Relaxed point defects in LiNbO2 (P-6m2)

Each is one defect in a periodic cell, named by the atoms that it adds and removes. Nearby atoms may have rearranged, and its site needn't be the most stable one. Unless it was free, the lattice is the bulk crystal's, which may come from another functional.

One Nb vacancy (Li36Nb35O72, net moment 1 μB), relaxed in r2SCAN:
143
Lattice="-8.6971 0 0 4.3485 -7.5319 0 0 0 21.043" pbc="T T T"
Nb -5.75 -5.009 0
Nb -2.947 -5.009 0
Nb 0 -5.021 0
Nb -7.213 -2.476 0
Nb -4.349 -2.511 0
Nb -1.484 -2.476 0
Nb -5.811 -0.047 0
Nb -2.886 -0.047 0
O -1.483 -5.877 1.308
O 1.483 -5.877 1.308
O -4.349 -5.71 1.327
O -5.808 -3.353 1.291
O -2.889 -3.353 1.291
O 0 -3.309 1.308
O -7.119 -0.911 1.327
O -1.578 -0.911 1.327
O -4.349 -0.825 1.291
Li 0 0 2.023
Li -5.761 -5.063 2.728
Li -2.936 -5.063 2.728
Li 0 -5.021 2.74
Li -7.265 -2.458 2.728
Li -4.349 -2.511 2.745
Li -1.432 -2.458 2.728
Li -5.852 -0.011 2.728
Li -2.845 -0.011 2.728
O -2.884 -6.686 3.974
O 0 -6.695 3.967
O 2.884 -6.686 3.974
O -4.349 -4.178 3.964
O -1.45 -4.184 3.967
O 1.45 -4.184 3.967
O -5.792 -1.677 3.964
O -2.905 -1.677 3.964
O 0 -1.691 3.974
Nb -4.349 -5.863 5.284
Nb -1.449 -5.858 5.299
Nb 1.449 -5.858 5.299
Nb -5.799 -3.348 5.297
Nb -2.898 -3.348 5.297
Nb 0 -3.348 5.299
Nb -7.252 -0.834 5.284
Nb -4.349 -0.836 5.297
Nb -1.445 -0.834 5.284
O -2.902 -6.697 6.615
O 0 -6.697 6.623
O 2.902 -6.697 6.615
O -4.349 -4.188 6.618
O -1.451 -4.183 6.623
O 1.451 -4.183 6.623
O -5.801 -1.672 6.618
O -2.896 -1.672 6.618
O 0 -1.67 6.615
Li -5.796 -5.022 7.907
Li -2.901 -5.022 7.907
Li 0 -5.021 7.911
Li -7.247 -2.508 7.907
Li -4.349 -2.511 7.909
Li -1.45 -2.508 7.907
Li -5.8 -0.002 7.907
Li -2.897 -0.002 7.907
Li 0 0 7.904
O -4.349 -5.858 9.196
O -1.45 -5.858 9.196
O 1.45 -5.858 9.196
O -5.798 -3.347 9.196
O -2.899 -3.347 9.196
O 0 -3.347 9.196
O -7.248 -0.837 9.196
O -4.349 -0.837 9.196
O -1.449 -0.837 9.196
Nb -2.899 -6.695 10.521
Nb 0 -6.695 10.521
Nb 2.899 -6.695 10.521
Nb -4.349 -4.184 10.521
Nb -1.45 -4.184 10.521
Nb 1.45 -4.184 10.521
Nb -5.798 -1.674 10.521
Nb -2.899 -1.674 10.521
Nb 0 -1.674 10.521
O -4.349 -5.858 11.847
O -1.45 -5.858 11.847
O 1.45 -5.858 11.847
O -5.798 -3.347 11.847
O -2.899 -3.347 11.847
O 0 -3.347 11.847
O -7.248 -0.837 11.847
O -4.349 -0.837 11.847
O -1.449 -0.837 11.847
Li -5.796 -5.022 13.136
Li -2.901 -5.022 13.136
Li 0 -5.021 13.132
Li -7.247 -2.508 13.136
Li -4.349 -2.511 13.134
Li -1.45 -2.508 13.136
Li -5.8 -0.002 13.136
Li -2.897 -0.002 13.136
Li 0 0 13.139
O -2.902 -6.697 14.428
O 0 -6.697 14.42
O 2.902 -6.697 14.428
O -4.349 -4.188 14.425
O -1.451 -4.183 14.42
O 1.451 -4.183 14.42
O -5.801 -1.672 14.425
O -2.896 -1.672 14.425
O 0 -1.67 14.428
Nb -1.449 -5.858 15.744
Nb 1.449 -5.858 15.744
Nb -5.799 -3.348 15.746
Nb -2.898 -3.348 15.746
Nb 0 -3.348 15.744
Nb -4.349 -0.836 15.746
Nb -4.349 -5.863 15.759
Nb -7.252 -0.834 15.759
Nb -1.445 -0.834 15.759
O -2.884 -6.686 17.069
O 0 -6.695 17.076
O 2.884 -6.686 17.069
O -4.349 -4.178 17.079
O -1.45 -4.184 17.076
O 1.45 -4.184 17.076
O -5.792 -1.677 17.079
O -2.905 -1.677 17.079
O 0 -1.691 17.069
Li -5.761 -5.063 18.315
Li -2.936 -5.063 18.315
Li 0 -5.021 18.303
Li -7.265 -2.458 18.315
Li -4.349 -2.511 18.298
Li -1.432 -2.458 18.315
Li -5.852 -0.011 18.315
Li -2.845 -0.011 18.315
Li 0 0 19.02
O -1.483 -5.877 19.735
O 1.483 -5.877 19.735
O -4.349 -5.71 19.716
O 0 -3.309 19.735
O -7.119 -0.911 19.716
O -1.578 -0.911 19.716
O -5.808 -3.353 19.752
O -2.889 -3.353 19.752
O -4.349 -0.825 19.752
